Relaxed structures: Os(0001) on LaAlO3(11−20) (rhombohedral perovskite structure)

The metal film is strained to fit the substrate, and the learned potential PET-MAD placed it. DFT then relaxed the substrate's upper half and the film's two nearest planes, with the rest of the film rigid.

The interface (16 Al, 16 La, 48 O and 48 Os atoms), relaxed in r2SCAN+rVV10:
128
Lattice="-0.0136 5.3435 0 -15.1275 0 0 0 0 29.5761" pbc="T T F"
O -11.37 1.671 5.5
O -3.806 1.671 5.5
O -15.117 3.668 5.5
O -7.553 3.668 5.5
La -9.462 2.67 6.418
La -1.898 2.67 6.418
O -9.469 5.341 6.412
O -1.905 5.341 6.412
La -13.243 2.669 6.457
La -5.68 2.669 6.457
O -13.251 5.342 6.539
O -5.687 5.342 6.539
Al -11.328 0.216 6.594
Al -3.764 0.216 6.594
Al -7.596 5.124 6.594
Al -0.032 5.124 6.594
O -7.62 1.429 7.616
O -0.057 1.429 7.616
O -11.304 3.911 7.615
O -3.74 3.911 7.615
O -11.282 1.197 8.091
O -3.719 1.197 8.091
O -7.641 4.144 8.091
O -0.078 4.144 8.091
O -13.244 2.671 9.063
O -5.68 2.671 9.063
Al -15.122 2.665 9.187
Al -11.365 2.677 9.187
Al -7.558 2.665 9.187
Al -3.802 2.677 9.187
La -13.25 5.342 9.209
La -9.468 5.342 9.22
La -5.687 5.342 9.209
La -1.904 5.342 9.22
O -9.462 2.671 9.293
O -1.898 2.671 9.293
O -15.025 1.261 10.464
O -7.461 1.261 10.464
O -11.462 4.082 10.464
O -3.898 4.082 10.464
O -11.455 1.411 10.614
O -3.891 1.411 10.614
O -15.032 3.933 10.614
O -7.468 3.933 10.614
O -9.451 0.006 11.755
La -13.243 2.671 11.837
La -1.917 2.685 11.849
O -1.906 5.336 11.752
Al -15.123 0.012 11.891
Al -7.559 0 11.883
Al -3.784 0.002 11.881
La -9.441 2.659 11.854
La -5.68 2.672 11.857
Al -11.364 5.331 11.89
O -13.237 0.002 12.02
O -5.671 0.002 11.991
O -7.632 1.449 13.037
O -0.138 1.479 13.036
O -11.232 3.862 13.03
O -3.72 3.9 13.036
O -11.277 1.156 13.45
O -3.687 1.235 13.432
O -7.66 4.112 13.429
O -0.078 4.187 13.453
O -13.246 2.661 14.308
Al -0.013 2.614 14.446
Al -11.347 2.728 14.442
O -5.672 2.674 14.407
Al -7.572 2.54 14.504
Al -3.779 2.813 14.498
La -5.689 5.342 14.541
La -13.236 0.002 14.62
O -9.46 2.593 14.626
O -1.896 2.766 14.638
La -1.889 0.045 14.652
La -9.467 5.303 14.655
O -7.456 1.051 15.578
O -11.486 4.072 15.634
O -3.892 4.303 15.582
O -15.02 1.272 15.652
Os -11.812 0.776 17.64
Os -6.994 0.782 17.589
Os -14.543 1.952 17.586
Os -4.332 1.997 17.648
Os -6.994 3.433 17.632
Os -11.888 3.456 17.598
Os -14.518 4.652 17.642
Os -4.269 4.658 17.592
Os -1.939 0.75 17.726
Os -9.422 2.071 17.686
Os -1.798 3.378 17.67
Os -9.435 4.722 17.726
Os -13.57 0.708 19.691
Os -8.54 0.72 19.718
Os -3.54 0.711 19.717
Os -0.955 2.048 19.727
Os -11.091 2.062 19.708
Os -6.034 2.065 19.687
Os -13.599 3.377 19.663
Os -3.516 3.377 19.714
Os -11.104 4.733 19.733
Os -6.03 4.727 19.667
Os -0.983 4.724 19.733
Os -8.516 3.395 19.75
Os -11.924 0.717 21.828
Os -6.881 0.717 21.828
Os -1.839 0.717 21.828
Os -14.448 2.053 21.828
Os -9.406 2.053 21.828
Os -4.363 2.053 21.828
Os -11.931 3.389 21.828
Os -6.888 3.389 21.828
Os -1.845 3.389 21.828
Os -14.455 4.725 21.828
Os -9.413 4.725 21.828
Os -4.37 4.725 21.828
Os -13.604 0.717 23.983
Os -8.562 0.717 23.983
Os -3.519 0.717 23.983
Os -11.087 2.053 23.983
Os -6.044 2.053 23.983
Os -1.002 2.053 23.983
Os -13.611 3.389 23.983
Os -8.569 3.389 23.983
Os -3.526 3.389 23.983
Os -11.094 4.725 23.983
Os -6.051 4.725 23.983
Os -1.009 4.725 23.983

The substrate's slab alone (16 Al, 16 La and 48 O atoms), relaxed in r2SCAN+rVV10:
80
Lattice="-0.0136 5.3435 0 -15.1275 0 0 0 0 29.5761" pbc="T T F"
O -11.37 1.671 5.5
O -3.806 1.671 5.5
O -15.117 3.668 5.5
O -7.553 3.668 5.5
La -9.462 2.67 6.418
La -1.898 2.67 6.418
O -9.469 5.341 6.412
O -1.905 5.341 6.412
La -13.243 2.669 6.457
La -5.68 2.669 6.457
O -13.251 5.342 6.539
O -5.687 5.342 6.539
Al -11.328 0.216 6.594
Al -3.764 0.216 6.594
Al -7.596 5.124 6.594
Al -0.032 5.124 6.594
O -7.62 1.429 7.616
O -0.057 1.429 7.616
O -11.304 3.911 7.615
O -3.74 3.911 7.615
O -11.282 1.197 8.091
O -3.719 1.197 8.091
O -7.641 4.144 8.091
O -0.078 4.144 8.091
O -13.244 2.671 9.063
O -5.68 2.671 9.063
Al -15.122 2.665 9.187
Al -11.365 2.677 9.187
Al -7.558 2.665 9.187
Al -3.802 2.677 9.187
La -13.25 5.342 9.209
La -9.468 5.342 9.22
La -5.687 5.342 9.209
La -1.904 5.342 9.22
O -9.462 2.671 9.293
O -1.898 2.671 9.293
O -15.025 1.261 10.464
O -7.461 1.261 10.464
O -11.462 4.082 10.464
O -3.898 4.082 10.464
O -11.455 1.411 10.614
O -3.891 1.411 10.614
O -15.032 3.933 10.614
O -7.468 3.933 10.614
O -9.469 5.343 11.786
O -1.905 5.343 11.786
Al -11.359 0.005 11.891
Al -3.795 0.005 11.891
La -13.243 2.671 11.869
La -9.462 2.671 11.858
La -5.68 2.671 11.869
La -1.899 2.671 11.858
Al -15.129 5.337 11.891
Al -7.565 5.337 11.891
O -13.237 0 12.015
O -5.673 0 12.015
O -7.634 1.473 12.986
O -0.071 1.473 12.986
O -11.29 3.869 12.986
O -3.726 3.869 12.986
O -11.297 1.239 13.462
O -3.733 1.239 13.462
O -7.626 4.102 13.462
O -0.062 4.102 13.462
Al -7.589 2.452 14.483
Al -0.025 2.452 14.483
O -13.244 2.67 14.538
O -5.68 2.67 14.538
Al -11.335 2.888 14.483
Al -3.771 2.888 14.483
La -13.251 5.342 14.621
La -5.687 5.342 14.621
O -9.462 2.671 14.664
O -1.898 2.671 14.664
La -9.469 5.341 14.659
La -1.905 5.341 14.659
O -15.111 0.997 15.577
O -7.547 0.997 15.577
O -11.377 4.343 15.577
O -3.814 4.343 15.577

The strained film alone (48 Os atoms), relaxed in r2SCAN+rVV10:
48
Lattice="-0.0136 5.3435 0 -15.1275 0 0 0 0 29.5761" pbc="T T F"
Os -12.015 0.217 17.923
Os -6.973 0.217 17.923
Os -1.93 0.217 17.923
Os -14.54 1.553 17.923
Os -9.497 1.553 17.923
Os -4.455 1.553 17.923
Os -12.022 2.889 17.923
Os -6.979 2.889 17.923
Os -1.937 2.889 17.923
Os -14.547 4.225 17.923
Os -9.504 4.225 17.923
Os -4.461 4.225 17.923
Os -13.67 0.219 19.975
Os -8.628 0.219 19.975
Os -3.585 0.219 19.975
Os -11.152 1.555 19.975
Os -6.11 1.555 19.975
Os -1.067 1.555 19.975
Os -13.677 2.891 19.975
Os -8.634 2.891 19.975
Os -3.592 2.891 19.975
Os -11.159 4.227 19.975
Os -6.116 4.227 19.975
Os -1.074 4.227 19.975
Os -12.016 0.219 22.092
Os -6.974 0.219 22.092
Os -1.931 0.219 22.092
Os -14.541 1.555 22.092
Os -9.499 1.555 22.092
Os -4.456 1.555 22.092
Os -12.023 2.891 22.092
Os -6.981 2.891 22.092
Os -1.938 2.891 22.092
Os -14.548 4.227 22.092
Os -9.505 4.227 22.092
Os -4.463 4.227 22.092
Os -13.697 0.219 24.247
Os -8.655 0.219 24.247
Os -3.612 0.219 24.247
Os -11.179 1.555 24.247
Os -6.137 1.555 24.247
Os -1.094 1.555 24.247
Os -13.704 2.891 24.247
Os -8.662 2.891 24.247
Os -3.619 2.891 24.247
Os -11.186 4.227 24.247
Os -6.144 4.227 24.247
Os -1.101 4.227 24.247
